Relaxed structures from a DFT study of F on O's site in amorphous In-Ga-Zn oxide (In:Ga:Zn = 1:4:1)

They can include metastable forms and reference structures, such as a clean host or a free molecule. Learned potentials proposed many of the starting structures, and made any amorphous part.

A periodic cell (FGa48In12O101Zn12, charge +1), relaxed in r2SCAN:
174
Lattice="12.9088 0 0 0 12.9088 0 0 0 12.9088" pbc="T T T"
In 2.858 10.101 0.006
O 8.124 1.43 0.22
In 1.287 0.134 0.33
O 10.773 9.342 0.357
O 4.859 10.836 0.492
O 12.49 1.26 0.639
Ga 7.327 4.07 0.597
O 6.809 5.901 0.641
O 0.187 3.68 0.904
Ga 6.223 9.671 0.932
Zn 10.968 0.118 1.143
Ga 0.821 5.41 1.088
O 7.792 10.7 1.124
Ga 4.553 12.56 1.084
O 12.785 11.493 1.175
O 10.193 2.119 1.25
Ga 8.849 6.574 1.29
O 4.211 6.717 1.431
O 3.909 2.979 1.526
In 11.852 7.957 1.544
O 2.771 12.313 1.503
O 8.898 4.745 1.656
Ga 11.833 2.725 1.944
O 2.351 9.601 1.949
O 7.001 2.88 2.006
Ga 8.557 1.764 2.122
Ga 5.966 6.97 2.15
O 7.679 7.755 2.133
O 0.589 6.891 2.155
O 10.242 7.081 2.428
O 5.401 8.871 2.441
Ga 0.809 10.541 2.497
O 4.909 0.41 2.72
O 9.285 12.841 2.701
Ga 2.583 3.16 2.787
O 1.759 4.773 2.798
Ga 8.378 11.132 2.906
In 5.375 2.468 3.131
O 11.427 4.131 3.121
Zn 3.518 5.784 3.05
Ga 3.64 9.038 3.103
O 12.691 9.165 3.139
O 1.823 1.585 3.284
Ga 9.59 4.351 3.341
O 11.87 1.328 3.386
Zn 2.897 12.832 3.487
O 5.475 6.042 3.647
O 9.021 2.577 3.784
O 2.848 7.493 3.831
O 9.389 9.961 3.833
Ga 0.879 7.798 3.868
O 6.857 11.182 3.92
O 1.394 11.555 3.888
In 8.973 7.869 3.955
Ga 10.552 0.246 4.14
O 3.934 3.708 4.069
Zn 0.082 4.796 4.11
Zn 5.694 12.564 4.369
Ga 0.426 1.605 4.496
O 8.883 5.663 4.461
Zn 6.092 9.506 4.528
O 4.151 10.135 4.487
O 11.415 11.586 4.518
O 6.23 1.499 4.88
O 12.835 6.535 4.87
O 7.166 8 5.066
O 0.526 3.256 5.251
Ga 5.998 6.577 5.348
Ga 0.248 11.429 5.327
O 3.918 12.784 5.313
O 10.396 8.28 5.512
O 1.48 8.729 5.49
Ga 10.535 10.146 5.462
O 9.728 0.59 5.729
In 8.1 1.901 5.66
O 0.397 0.361 5.844
Ga 2.931 7.565 5.845
Ga 3.891 4.368 5.859
Ga 3.466 11.076 5.958
Ga 11.63 7.104 6.105
O 4.747 7.759 6.064
O 2.634 5.721 6.161
O 5.589 4.971 6.253
Ga 8.914 5.375 6.268
Zn 4.516 1.361 6.527
O 12.307 10.208 6.456
O 8.24 3.697 6.556
O 3.145 2.905 6.671
O 10.636 5.677 6.738
O 1.762 11.242 6.754
Ga 1.355 3.29 6.907
O 9.491 10.838 6.896
O 4.693 10.456 7.186
Ga 0.901 9.378 7.271
O 7.63 6.071 7.44
Ga 9.863 12.58 7.409
Ga 0.922 0.095 7.6
O 5.85 2.459 7.555
Ga 6.714 4.154 7.664
O 12.472 7.61 7.736
O 2.379 8.093 7.704
Zn 5.278 8.626 7.686
O 0.389 4.569 7.806
O 8.611 1.012 8.011
F 11.733 12.787 8.022
O 0.917 1.922 8.095
In 1.484 6.251 8.112
Zn 11.375 4.665 8.16
O 4.46 0.303 8.356
O 11.03 2.823 8.55
Ga 5.044 11.502 8.679
O 9.477 8.101 8.783
In 8.601 10.08 8.762
O 6.917 11.523 8.766
Ga 7.897 7.106 8.923
O 6.937 8.726 8.851
Ga 9.314 2.417 9.038
Ga 11.182 7.484 9.096
Ga 5.189 1.849 9.164
O 8.171 3.79 9.156
O 1.165 9.781 9.201
O 5.764 4.518 9.299
O 2.885 5.182 9.27
O 4.663 7.605 9.313
O 9.542 11.935 9.328
O 1.594 12.659 9.26
Ga 12.63 2.511 9.403
Ga 7.83 12.891 9.617
Ga 4.526 5.792 9.682
O 10.983 5.763 9.715
In 2.864 8.658 9.768
O 4.355 10.329 9.97
O 6.69 1.412 10.187
Zn 2.299 1.233 10.252
O 3.85 2.348 10.311
O 1.228 7.049 10.251
Ga 1.03 11.247 10.257
O 7.439 6.238 10.521
Zn 5.782 9.164 10.487
O 0.51 3.654 10.628
Ga 7.155 4.229 10.622
O 12.508 1.222 10.729
O 9.457 1.442 10.657
O 11.472 8.312 10.724
In 10.933 12.783 10.662
Zn 1.695 5.1 10.798
O 12.244 11.207 10.974
O 8.797 9.784 11.148
O 7.462 12.238 11.445
O 4.786 6.008 11.545
Ga 0.142 7.699 11.562
In 10.651 5.31 11.717
Ga 9.951 8.547 11.791
O 1.989 11.598 11.803
O 3.225 8.372 11.881
Ga 6.743 0.975 12.014
O 11.132 3.341 11.951
O 8.584 4.072 11.99
Ga 6.443 6.774 11.971
O 6.122 3.452 12.097
O 1.966 1.822 12.168
Ga 0.034 2.631 12.164
Ga 9.545 2.437 12.287
O 6.295 8.583 12.292
In 4.055 2.683 12.381
O 9.425 6.902 12.445
Ga 8.612 11.181 12.379
O 10.27 12.003 12.593
O 5.053 0.808 12.682
O 2.152 5.478 12.67
O 12.315 6.37 12.708
Ga 3.502 6.724 12.684
O 0.546 9.122 12.663
Ga 12.115 10.471 12.652

A periodic cell (FGa48In12O101Zn12, charge +1), relaxed in HSE06:
174
Lattice="12.9088 0 0 0 12.9088 0 0 0 12.9088" pbc="T T T"
O 8.126 1.446 0.216
In 1.291 0.132 0.317
O 10.828 9.324 0.357
O 4.842 10.84 0.494
O 12.506 1.259 0.648
Ga 7.325 4.07 0.59
O 6.812 5.903 0.642
O 0.185 3.681 0.899
Ga 6.207 9.678 0.924
Zn 10.974 0.123 1.131
Ga 0.822 5.406 1.08
O 7.786 10.69 1.133
Ga 4.542 12.56 1.095
O 10.202 2.108 1.239
O 12.813 11.483 1.157
Ga 8.838 6.571 1.296
O 4.215 6.735 1.409
O 3.915 2.965 1.522
O 2.763 12.347 1.506
In 11.839 7.932 1.567
O 8.896 4.747 1.655
Ga 11.833 2.724 1.939
O 2.373 9.627 1.928
O 7.007 2.881 2.001
Ga 8.566 1.772 2.111
Ga 5.96 6.973 2.148
O 7.673 7.737 2.15
O 0.56 6.862 2.171
O 10.223 7.086 2.438
O 5.398 8.877 2.434
Ga 0.827 10.542 2.485
O 4.902 0.409 2.727
O 9.273 12.846 2.712
Ga 2.607 3.158 2.796
O 1.78 4.767 2.786
Ga 8.371 11.133 2.915
Zn 3.498 5.817 3.021
In 5.387 2.456 3.119
O 11.432 4.132 3.108
Ga 3.639 9.053 3.096
O 12.714 9.161 3.112
O 1.82 1.605 3.308
Ga 9.602 4.369 3.331
O 11.86 1.333 3.394
Zn 2.886 12.848 3.495
O 5.443 6.053 3.638
O 9.038 2.595 3.761
O 2.832 7.517 3.817
O 9.376 9.958 3.842
Ga 0.87 7.799 3.876
O 6.857 11.188 3.928
O 1.39 11.548 3.885
In 8.963 7.868 3.966
Ga 10.546 0.244 4.143
O 3.956 3.673 4.075
Zn 0.082 4.805 4.103
Zn 5.702 12.582 4.378
Ga 0.414 1.617 4.5
O 8.897 5.657 4.471
Zn 6.091 9.511 4.521
O 4.143 10.135 4.489
O 11.404 11.588 4.529
O 6.271 1.508 4.846
O 12.82 6.542 4.871
O 7.152 7.986 5.056
O 0.503 3.263 5.257
Ga 5.973 6.576 5.335
Ga 0.246 11.43 5.321
O 3.926 12.788 5.327
O 10.396 8.281 5.505
O 1.476 8.72 5.494
Ga 10.53 10.144 5.467
In 8.122 1.931 5.601
O 9.709 0.594 5.725
O 0.404 0.359 5.834
Ga 3.89 4.364 5.849
Ga 2.926 7.565 5.839
Ga 3.467 11.081 5.958
O 2.643 5.724 6.148
Ga 11.619 7.101 6.113
O 4.737 7.759 6.061
O 5.585 4.974 6.247
Ga 8.91 5.363 6.276
O 12.311 10.207 6.447
Zn 4.465 1.361 6.566
O 8.224 3.687 6.556
O 3.117 2.917 6.665
O 10.627 5.677 6.749
O 1.762 11.242 6.745
Ga 1.331 3.3 6.909
O 9.489 10.837 6.902
O 4.699 10.462 7.179
Ga 0.904 9.386 7.264
Ga 9.849 12.578 7.406
O 7.643 6.058 7.455
Ga 0.894 0.106 7.597
O 5.811 2.467 7.571
Ga 6.702 4.146 7.666
O 12.458 7.612 7.738
O 2.369 8.091 7.702
Zn 5.276 8.629 7.681
O 0.395 4.596 7.801
O 8.623 0.99 8.043
F 11.72 12.79 7.992
O 0.879 1.93 8.085
In 1.497 6.256 8.112
Zn 11.384 4.678 8.175
O 4.464 0.291 8.378
O 11.018 2.841 8.576
Ga 5.054 11.492 8.676
O 9.477 8.105 8.792
O 6.943 8.72 8.85
In 8.603 10.072 8.761
O 6.925 11.507 8.775
Ga 7.901 7.104 8.926
Ga 9.308 2.404 9.053
Ga 11.181 7.491 9.102
Ga 5.204 1.827 9.182
O 8.147 3.758 9.162
O 1.183 9.795 9.191
O 5.774 4.55 9.295
O 2.887 5.194 9.273
O 4.651 7.612 9.303
O 9.55 11.91 9.34
O 1.567 12.677 9.254
Ga 12.608 2.487 9.416
Ga 7.843 12.87 9.621
Ga 4.526 5.803 9.681
O 10.981 5.776 9.731
In 2.861 8.661 9.757
O 4.355 10.324 9.955
O 6.695 1.378 10.2
O 1.225 7.047 10.24
Ga 1.032 11.255 10.25
Zn 2.309 1.231 10.263
O 3.872 2.33 10.333
O 7.447 6.247 10.531
Zn 5.771 9.15 10.479
O 0.517 3.624 10.625
Ga 7.153 4.244 10.623
O 12.475 1.211 10.743
O 9.469 1.437 10.67
O 11.482 8.313 10.727
In 10.917 12.76 10.685
Zn 1.682 5.093 10.789
O 12.255 11.21 10.982
O 8.812 9.764 11.176
O 4.789 6.028 11.537
O 7.484 12.218 11.453
Ga 0.15 7.691 11.558
In 10.659 5.317 11.721
Ga 9.975 8.539 11.806
O 1.995 11.6 11.795
O 3.238 8.38 11.858
Ga 6.764 0.939 12.02
O 11.133 3.358 11.963
O 8.583 4.074 11.989
Ga 6.444 6.776 11.977
O 6.115 3.48 12.093
O 1.971 1.812 12.169
Ga 0.031 2.626 12.168
Ga 9.547 2.448 12.28
O 6.288 8.584 12.294
In 4.082 2.656 12.39
Ga 8.62 11.158 12.393
O 9.446 6.899 12.464
O 0.599 9.121 12.621
Ga 12.165 10.445 12.646
O 10.263 11.997 12.604
O 5.083 0.8 12.703
O 2.139 5.511 12.66
O 12.316 6.378 12.708
Ga 3.502 6.736 12.666
In 2.857 10.095 12.889

A periodic cell (FGa48In12O101Zn12, charge -1), relaxed in r2SCAN:
174
Lattice="12.9088 0 0 0 12.9088 0 0 0 12.9088" pbc="T T T"
In 3.193 10.133 0.031
O 8.109 1.217 0.134
O 10.659 9.395 0.333
In 1.375 0.123 0.457
Ga 7.304 4.183 0.532
O 6.794 6.027 0.54
O 12.495 1.211 0.734
O 5.042 10.887 0.674
O 0.006 3.672 0.867
Ga 0.707 5.389 1.075
Ga 6.399 9.623 1.124
O 7.942 10.683 1.143
Zn 10.909 0.095 1.186
O 10.097 2.123 1.227
O 12.84 11.48 1.199
Ga 8.807 6.674 1.256
Ga 4.752 12.618 1.263
O 4.157 6.623 1.404
O 3.75 2.915 1.5
In 11.85 8.018 1.497
O 8.796 4.857 1.665
O 2.959 12.546 1.699
O 6.954 2.904 1.814
O 2.398 9.687 1.912
Ga 11.735 2.687 1.982
Ga 8.442 1.693 2.053
O 0.533 6.891 2.146
Ga 5.923 6.95 2.076
O 7.617 7.896 2.056
O 10.202 7.171 2.395
O 5.31 8.776 2.452
Ga 0.811 10.509 2.521
O 5.564 0.517 2.662
O 9.304 12.855 2.696
Ga 2.439 3.167 2.797
O 1.513 4.709 2.769
In 5.277 2.627 2.943
Ga 8.41 11.159 2.915
Zn 3.466 5.756 3.026
O 11.285 4.096 3.149
Ga 3.58 9.006 3.12
O 12.687 9.149 3.161
Ga 9.452 4.343 3.319
O 1.776 1.596 3.425
O 11.779 1.356 3.494
O 5.586 5.986 3.579
O 6.742 11.001 3.639
Zn 2.824 12.826 3.639
O 8.76 2.607 3.737
O 2.811 7.439 3.81
O 9.433 9.982 3.831
O 3.765 3.985 3.931
Ga 0.841 7.742 3.872
O 1.385 11.508 3.934
In 8.985 7.908 3.956
Zn 12.858 4.747 4.136
Ga 10.443 0.306 4.373
Zn 5.9 12.581 4.416
O 8.854 5.682 4.477
Zn 6.05 9.429 4.481
O 4.109 10.049 4.522
O 11.46 11.62 4.508
Ga 0.337 1.612 4.603
O 5.567 2.184 4.9
O 12.788 6.5 4.875
O 7.199 7.988 5.072
O 3.996 12.714 5.23
Ga 6.025 6.552 5.281
O 0.425 3.264 5.358
Ga 10.596 10.168 5.415
Ga 0.242 11.461 5.387
In 7.518 2.198 5.482
O 10.412 8.3 5.532
O 1.467 8.672 5.49
O 7.385 0.156 5.606
Ga 3.921 4.372 5.79
Ga 2.945 7.554 5.866
O 0.448 0.362 5.951
O 4.779 7.755 5.991
Ga 3.497 11.049 5.958
Ga 11.646 7.126 6.14
O 5.63 4.967 6.224
O 2.678 5.725 6.222
Ga 8.945 5.379 6.281
Zn 4.5 1.414 6.445
Ga 9.047 12.75 6.395
O 12.332 10.187 6.484
O 3.14 2.922 6.601
O 8.319 3.677 6.588
O 9.374 10.924 6.68
O 10.662 5.679 6.756
O 1.804 11.215 6.783
Ga 1.371 3.297 6.962
O 4.654 10.395 7.235
Ga 0.961 9.386 7.297
O 7.679 6.04 7.491
O 5.959 2.48 7.573
Zn 5.397 8.582 7.644
Ga 1.004 0.042 7.737
Ga 6.767 4.197 7.709
O 2.401 8.118 7.711
O 12.497 7.605 7.765
O 0.422 4.584 7.864
O 8.738 0.858 7.976
O 4.542 0.3 8.219
O 1.015 1.912 8.187
Zn 11.409 4.648 8.173
In 1.528 6.278 8.182
F 12.204 12.517 8.415
O 11.073 2.793 8.538
In 8.687 10.081 8.488
Ga 5.106 11.511 8.63
O 9.529 8.099 8.713
O 7.013 8.778 8.762
O 6.969 11.482 8.752
Ga 9.344 2.333 8.936
Ga 7.907 7.163 8.928
Ga 5.29 1.763 9.13
Ga 11.199 7.446 9.112
O 4.658 7.5 9.11
O 8.173 3.692 9.187
O 5.791 4.555 9.299
O 2.859 5.094 9.319
O 1.365 9.793 9.286
O 1.876 12.619 9.339
Ga 12.648 2.473 9.436
Ga 8.011 12.811 9.541
O 9.496 11.642 9.616
O 10.946 5.73 9.726
Ga 4.491 5.768 9.651
In 3.152 8.778 9.748
O 4.619 10.403 10.076
O 6.728 1.189 10.191
Zn 2.339 1.275 10.297
O 3.958 2.287 10.29
O 1.159 6.966 10.27
Ga 1.194 11.258 10.351
O 7.446 6.295 10.527
In 11.055 12.663 10.453
O 9.452 1.3 10.554
Ga 7.16 4.281 10.62
O 0.479 3.609 10.689
O 11.458 8.311 10.72
O 12.547 1.168 10.754
Zn 1.637 5.074 10.832
Zn 6.439 10.007 10.778
O 12.401 11.181 11.024
O 8.609 9.598 11.257
O 4.73 6.133 11.492
O 7.306 11.866 11.492
Ga 0.123 7.668 11.573
In 10.656 5.207 11.728
Ga 9.932 8.488 11.777
O 11.059 3.203 11.85
Ga 6.361 6.957 11.874
O 3.091 8.389 11.884
Ga 6.719 0.658 11.98
O 8.57 4.004 11.985
O 2.097 11.559 11.963
O 6.052 3.611 12.064
O 1.984 1.794 12.203
Ga 9.472 2.304 12.203
Ga 12.88 2.546 12.194
In 4.113 2.651 12.354
O 9.465 6.836 12.434
O 6.204 8.715 12.365
Ga 8.742 11.091 12.391
O 10.353 11.993 12.54
O 5.051 0.764 12.686
O 2.097 5.457 12.701
O 12.277 6.297 12.692
Ga 3.422 6.725 12.665
Ga 12.082 10.488 12.683
O 0.346 8.989 12.825

A periodic cell (FGa48In12O101Zn12, charge -1), relaxed in HSE06:
174
Lattice="12.9088 0 0 0 12.9088 0 0 0 12.9088" pbc="T T T"
O 8.12 1.27 0.096
In 2.813 9.993 0.082
O 10.903 9.325 0.357
In 1.362 0.138 0.453
Ga 7.293 4.176 0.518
O 6.837 6.047 0.509
O 4.926 10.786 0.546
O 12.481 1.205 0.731
O 0.038 3.669 0.866
Zn 10.84 0.123 1.114
Ga 0.767 5.378 1.066
O 10.107 2.132 1.204
Ga 8.76 6.66 1.248
Ga 6.383 9.602 1.223
O 7.939 10.635 1.165
O 12.901 11.451 1.198
Ga 4.681 12.529 1.188
O 4.184 6.586 1.39
O 3.748 2.907 1.498
In 11.818 7.918 1.587
O 8.773 4.845 1.664
O 2.91 12.505 1.685
O 6.942 2.882 1.804
Ga 8.461 1.713 2.026
Ga 11.745 2.682 1.969
O 2.338 9.675 2.038
O 0.566 6.891 2.132
Ga 5.92 6.937 2.069
O 7.59 7.889 2.075
O 10.14 7.147 2.418
O 5.277 8.757 2.497
O 5.44 0.439 2.623
Ga 0.748 10.526 2.611
O 9.283 12.857 2.678
Ga 2.454 3.162 2.813
O 1.54 4.708 2.763
In 5.267 2.549 2.914
Ga 8.402 11.156 2.92
Zn 3.501 5.74 3.033
O 11.296 4.098 3.122
Ga 3.57 9.001 3.185
O 12.661 9.113 3.171
Ga 9.465 4.348 3.301
O 1.777 1.598 3.431
O 11.78 1.361 3.494
O 5.588 5.969 3.567
O 6.712 10.981 3.595
Zn 2.827 12.822 3.626
O 8.779 2.611 3.705
O 2.809 7.415 3.816
O 3.787 3.952 3.937
Ga 0.855 7.737 3.881
O 9.389 9.985 3.879
In 8.97 7.904 3.986
O 1.354 11.539 3.978
Zn 12.864 4.74 4.134
Ga 10.451 0.286 4.346
Zn 5.885 12.575 4.393
O 8.874 5.658 4.48
Zn 6.044 9.425 4.501
O 11.451 11.59 4.514
Ga 0.334 1.606 4.602
O 4.099 10.061 4.557
O 5.612 2.116 4.859
O 12.778 6.502 4.856
O 7.185 7.962 5.055
O 3.983 12.714 5.237
Ga 6.018 6.534 5.265
In 7.56 2.168 5.427
O 0.434 3.258 5.35
Ga 0.215 11.473 5.43
O 10.418 8.29 5.526
O 1.474 8.676 5.477
Ga 10.571 10.162 5.461
O 7.416 0.135 5.557
Ga 3.925 4.37 5.792
Ga 2.94 7.551 5.865
O 0.399 0.375 5.967
O 4.767 7.743 5.951
Ga 3.467 11.068 5.979
Ga 11.647 7.118 6.14
O 5.635 4.959 6.216
O 2.692 5.726 6.223
Ga 8.978 5.318 6.268
Zn 4.509 1.417 6.44
Ga 9.061 12.718 6.372
O 12.321 10.178 6.501
O 3.137 2.923 6.591
O 8.322 3.627 6.565
O 10.687 5.656 6.742
O 9.391 10.923 6.75
O 1.772 11.229 6.794
Ga 1.371 3.293 6.957
Ga 0.942 9.375 7.299
O 4.595 10.391 7.259
O 7.737 5.976 7.479
O 5.936 2.485 7.586
Zn 5.389 8.586 7.595
Ga 0.961 0.058 7.746
Ga 6.786 4.178 7.7
O 2.385 8.121 7.698
O 0.465 4.607 7.85
O 12.507 7.61 7.754
O 8.766 0.91 7.914
O 4.527 0.304 8.223
O 0.992 1.921 8.181
Zn 11.464 4.688 8.189
In 1.586 6.267 8.182
F 12.173 12.53 8.435
O 11.092 2.837 8.533
O 7.083 8.709 8.461
In 8.621 10.09 8.584
Ga 5.103 11.51 8.619
O 6.948 11.537 8.645
O 9.573 8.128 8.772
Ga 9.372 2.367 8.913
Ga 7.96 7.164 8.859
Ga 5.275 1.756 9.13
O 4.64 7.542 9.092
Ga 11.241 7.489 9.127
O 8.162 3.68 9.179
O 5.824 4.598 9.283
O 2.918 5.096 9.312
O 1.347 9.796 9.287
O 1.836 12.643 9.34
Ga 12.634 2.448 9.445
Ga 7.968 12.876 9.376
Ga 4.534 5.812 9.636
O 11.013 5.767 9.743
In 3.13 8.786 9.733
O 9.394 11.71 9.658
O 4.462 10.501 10.067
O 6.726 1.147 10.177
Zn 2.353 1.267 10.313
O 3.972 2.278 10.314
O 1.244 6.958 10.258
Ga 1.17 11.274 10.333
O 9.477 1.372 10.535
O 7.49 6.341 10.493
In 10.982 12.662 10.525
Ga 7.173 4.328 10.606
O 0.498 3.588 10.677
O 11.568 8.312 10.743
O 12.485 1.177 10.777
Zn 1.681 5.04 10.806
O 12.38 11.21 11.038
O 8.765 9.583 11.274
O 4.821 6.15 11.468
Zn 5.753 10.395 11.452
Ga 0.226 7.665 11.565
O 7.135 11.803 11.649
In 10.709 5.261 11.728
Ga 6.432 7.023 11.841
Ga 10.055 8.499 11.811
O 11.071 3.272 11.884
O 3.247 8.368 11.861
O 2.071 11.586 11.949
Ga 6.734 0.674 11.978
O 8.562 4.045 11.97
O 6.054 3.606 12.054
O 1.983 1.79 12.209
Ga 9.473 2.367 12.165
Ga 12.879 2.553 12.191
In 4.132 2.629 12.366
O 6.249 8.73 12.449
Ga 8.671 11.052 12.362
O 9.546 6.858 12.478
O 10.252 11.997 12.532
Ga 3.502 6.692 12.634
O 5.055 0.746 12.678
O 2.14 5.461 12.676
O 12.344 6.346 12.703
O 0.667 9.077 12.66
Ga 12.259 10.434 12.675
